Relaxed structures from a DFT study of CH3C(CH2)N adsorbed on Co(0001)

They can include metastable forms and reference structures, such as a clean host or a free molecule. Learned potentials proposed many of the starting structures, and made any amorphous part.

A slab (C3Co64H5N, net moment 103.3 μB), relaxed in rev-vdW-DF2 with the first 32 atoms held:
73
Lattice="9.913 0 0 -4.9565 8.5849 0 0 0 22.5" pbc="T T F"
Co 0 1.431 6
Co 2.478 1.431 6
Co 4.957 1.431 6
Co 7.435 1.431 6
Co -1.239 3.577 6
Co 1.239 3.577 6
Co 3.717 3.577 6
Co 6.196 3.577 6
Co -2.478 5.723 6
Co 0 5.723 6
Co 2.478 5.723 6
Co 4.957 5.723 6
Co -3.717 7.87 6
Co -1.239 7.87 6
Co 1.239 7.87 6
Co 3.717 7.87 6
Co 1.239 0.715 8.001
Co 3.717 0.715 8.001
Co 6.196 0.715 8.001
Co 8.674 0.715 8.001
Co 0 2.862 8.001
Co 2.478 2.862 8.001
Co 4.957 2.862 8.001
Co 7.435 2.862 8.001
Co -1.239 5.008 8.001
Co 1.239 5.008 8.001
Co 3.717 5.008 8.001
Co 6.196 5.008 8.001
Co -2.478 7.154 8.001
Co 0 7.154 8.001
Co 2.478 7.154 8.001
Co 4.957 7.154 8.001
Co 0.01 1.433 10.026
Co 2.49 1.43 10.042
Co -1.235 3.572 10.031
Co 1.248 3.573 10.048
Co 3.722 3.57 10.036
Co -2.468 5.719 10.031
Co 0.004 5.719 10.035
Co 2.48 5.721 10.031
Co 4.962 5.715 10.022
Co -3.708 7.863 10.031
Co -1.228 7.873 10.039
Co 1.245 7.864 10.017
Co 3.723 7.863 10.028
Co 4.969 1.421 10.066
Co 7.445 1.431 10.053
Co 6.204 3.563 10.061
Co 1.226 0.7 11.959
Co 3.687 0.7 12.019
Co 6.24 0.682 12.032
Co 8.719 0.689 11.968
Co 0.003 2.856 11.972
Co 2.466 2.864 12.007
Co -1.239 5.003 11.974
Co 1.236 5.013 11.977
Co 3.711 5.04 11.955
Co 6.203 5.037 11.96
Co -2.472 7.15 11.97
Co 4.965 7.145 11.967
Co 0.012 7.159 11.964
Co 2.483 7.157 11.966
Co 4.903 2.902 12.054
Co 7.474 2.864 12.081
N 6.277 2.066 13.296
C 3.92 2.013 13.743
H 3.916 0.883 13.868
C 5.244 2.59 14.011
H 3.095 2.451 14.326
H 6.364 4.222 14.849
C 5.467 3.627 15.071
H 4.599 4.297 15.154
H 5.611 3.131 16.047

A slab (C3Co64H5N, net moment 103.6 μB), relaxed in rev-vdW-DF2 with the first 32 atoms held:
73
Lattice="9.913 0 0 -4.9565 8.5849 0 0 0 22.5" pbc="T T F"
Co 0 1.431 6
Co 2.478 1.431 6
Co 4.957 1.431 6
Co 7.435 1.431 6
Co -1.239 3.577 6
Co 1.239 3.577 6
Co 3.717 3.577 6
Co 6.196 3.577 6
Co -2.478 5.723 6
Co 0 5.723 6
Co 2.478 5.723 6
Co 4.957 5.723 6
Co -3.717 7.87 6
Co -1.239 7.87 6
Co 1.239 7.87 6
Co 3.717 7.87 6
Co 1.239 0.715 8.001
Co 3.717 0.715 8.001
Co 6.196 0.715 8.001
Co 8.674 0.715 8.001
Co 0 2.862 8.001
Co 2.478 2.862 8.001
Co 4.957 2.862 8.001
Co 7.435 2.862 8.001
Co -1.239 5.008 8.001
Co 1.239 5.008 8.001
Co 3.717 5.008 8.001
Co 6.196 5.008 8.001
Co -2.478 7.154 8.001
Co 0 7.154 8.001
Co 2.478 7.154 8.001
Co 4.957 7.154 8.001
Co 0.003 1.426 10.034
Co 2.482 1.421 10.034
Co 7.435 1.426 10.034
Co -1.236 3.57 10.029
Co 1.246 3.571 10.03
Co 3.725 3.569 10.032
Co 6.202 3.575 10.034
Co -2.471 5.731 10.045
Co 0.007 5.729 10.04
Co 2.49 5.724 10.042
Co 4.966 5.718 10.035
Co -3.702 7.864 10.05
Co -1.232 7.862 10.045
Co 1.251 7.866 10.049
Co 3.726 7.862 10.044
Co 4.963 1.417 10.055
Co 1.205 0.733 11.974
Co 6.232 0.727 12.014
Co 8.694 0.718 11.966
Co 3.697 0.769 12.024
Co 0.004 2.864 11.974
Co 2.486 2.86 11.97
Co 4.958 2.859 11.971
Co 7.433 2.863 11.971
Co -1.234 4.969 11.955
Co 1.255 4.974 11.959
Co 3.728 5 11.974
Co 6.201 5.005 11.976
Co 2.497 7.14 12.013
Co 4.958 7.143 11.975
Co -2.521 7.127 12.071
Co 0.058 7.11 12.054
N -1.321 7.947 13.263
C 1.026 8 13.754
H 5.997 0.544 13.873
C -0.301 7.427 14.005
H 1.846 7.554 14.337
H -1.445 5.807 14.836
C -0.547 6.397 15.067
H 0.315 5.722 15.166
H -0.7 6.9 16.038

A slab (C3Co64H5N, net moment 103.6 μB), relaxed in rev-vdW-DF2 with the first 32 atoms held:
73
Lattice="9.913 0 0 -4.9565 8.5849 0 0 0 22.5" pbc="T T F"
Co 0 1.431 6
Co 2.478 1.431 6
Co 4.957 1.431 6
Co 7.435 1.431 6
Co -1.239 3.577 6
Co 1.239 3.577 6
Co 3.717 3.577 6
Co 6.196 3.577 6
Co -2.478 5.723 6
Co 0 5.723 6
Co 2.478 5.723 6
Co 4.957 5.723 6
Co -3.717 7.87 6
Co -1.239 7.87 6
Co 1.239 7.87 6
Co 3.717 7.87 6
Co 1.239 0.715 8.001
Co 3.717 0.715 8.001
Co 6.196 0.715 8.001
Co 8.674 0.715 8.001
Co 0 2.862 8.001
Co 2.478 2.862 8.001
Co 4.957 2.862 8.001
Co 7.435 2.862 8.001
Co -1.239 5.008 8.001
Co 1.239 5.008 8.001
Co 3.717 5.008 8.001
Co 6.196 5.008 8.001
Co -2.478 7.154 8.001
Co 0 7.154 8.001
Co 2.478 7.154 8.001
Co 4.957 7.154 8.001
Co 0.006 1.426 10.032
Co 2.487 1.426 10.036
Co 7.44 1.418 10.032
Co -1.236 3.571 10.029
Co 1.247 3.569 10.03
Co 3.723 3.573 10.035
Co 6.199 3.568 10.032
Co -2.478 5.725 10.042
Co 0.006 5.73 10.041
Co 2.485 5.729 10.044
Co 4.96 5.717 10.036
Co -3.713 7.861 10.043
Co -1.238 7.866 10.049
Co 1.242 7.86 10.044
Co 3.714 7.861 10.05
Co 4.958 1.416 10.056
Co 1.223 0.719 11.964
Co 3.687 0.728 12.015
Co 8.713 0.73 11.974
Co 6.223 0.767 12.025
Co 0.002 2.863 11.972
Co 2.487 2.863 11.972
Co 4.965 2.86 11.972
Co 7.435 2.857 11.969
Co -1.244 4.974 11.958
Co 1.246 4.969 11.956
Co 3.725 5.003 11.977
Co 6.198 5 11.975
Co -2.491 7.143 12.012
Co 4.963 7.142 11.975
Co -0.051 7.112 12.058
Co 2.53 7.12 12.073
N 1.321 7.94 13.26
C -1.022 8.004 13.751
H 3.922 0.549 13.873
C 0.303 7.428 14.009
H -1.845 7.558 14.329
H 1.429 5.793 14.834
C 0.544 6.399 15.072
H -0.329 5.739 15.183
H 0.716 6.902 16.04

A slab (C3Co64H5N, net moment 103.2 μB), relaxed in rev-vdW-DF2 with the first 32 atoms held:
73
Lattice="9.913 0 0 -4.9565 8.5849 0 0 0 22.5" pbc="T T F"
Co 0 1.431 6
Co 2.478 1.431 6
Co 4.957 1.431 6
Co 7.435 1.431 6
Co -1.239 3.577 6
Co 1.239 3.577 6
Co 3.717 3.577 6
Co 6.196 3.577 6
Co -2.478 5.723 6
Co 0 5.723 6
Co 2.478 5.723 6
Co 4.957 5.723 6
Co -3.717 7.87 6
Co -1.239 7.87 6
Co 1.239 7.87 6
Co 3.717 7.87 6
Co 1.239 0.715 8.001
Co 3.717 0.715 8.001
Co 6.196 0.715 8.001
Co 8.674 0.715 8.001
Co 0 2.862 8.001
Co 2.478 2.862 8.001
Co 4.957 2.862 8.001
Co 7.435 2.862 8.001
Co -1.239 5.008 8.001
Co 1.239 5.008 8.001
Co 3.717 5.008 8.001
Co 6.196 5.008 8.001
Co -2.478 7.154 8.001
Co 0 7.154 8.001
Co 2.478 7.154 8.001
Co 4.957 7.154 8.001
Co 0.005 1.429 10.036
Co 2.486 1.421 10.04
Co 4.96 1.422 10.042
Co 7.437 1.424 10.044
Co -1.231 3.578 10.03
Co 1.243 3.567 10.033
Co 3.72 3.572 10.031
Co 6.205 3.569 10.026
Co 2.482 5.722 10.022
Co 4.963 5.722 10.029
Co -3.713 7.869 10.018
Co 1.241 7.868 10.039
Co 3.726 7.868 10.031
Co -2.469 5.716 10.054
Co -0.003 5.722 10.062
Co -1.242 7.864 10.063
Co 1.245 0.704 11.966
Co 3.729 0.748 12.018
Co 6.214 0.726 12.007
Co 8.688 0.713 11.977
Co 0.006 2.861 11.975
Co 2.483 2.859 11.972
Co 4.96 2.881 11.958
Co 7.438 2.862 11.97
Co 1.272 4.985 11.961
Co 3.716 5.006 11.968
Co 6.163 4.984 11.967
Co -2.518 7.136 12.034
Co 2.519 7.141 11.955
Co 4.968 7.149 11.967
Co -1.247 4.97 12.082
Co 0.072 7.178 12.056
N -1.326 6.41 13.293
C -0.199 8.477 13.736
H 3.781 0.463 13.866
C -0.357 7.042 14.011
H 5.556 0.389 14.308
H 0.503 5.259 14.851
C 0.432 6.334 15.071
H 1.444 6.756 15.151
H -0.068 6.456 16.048
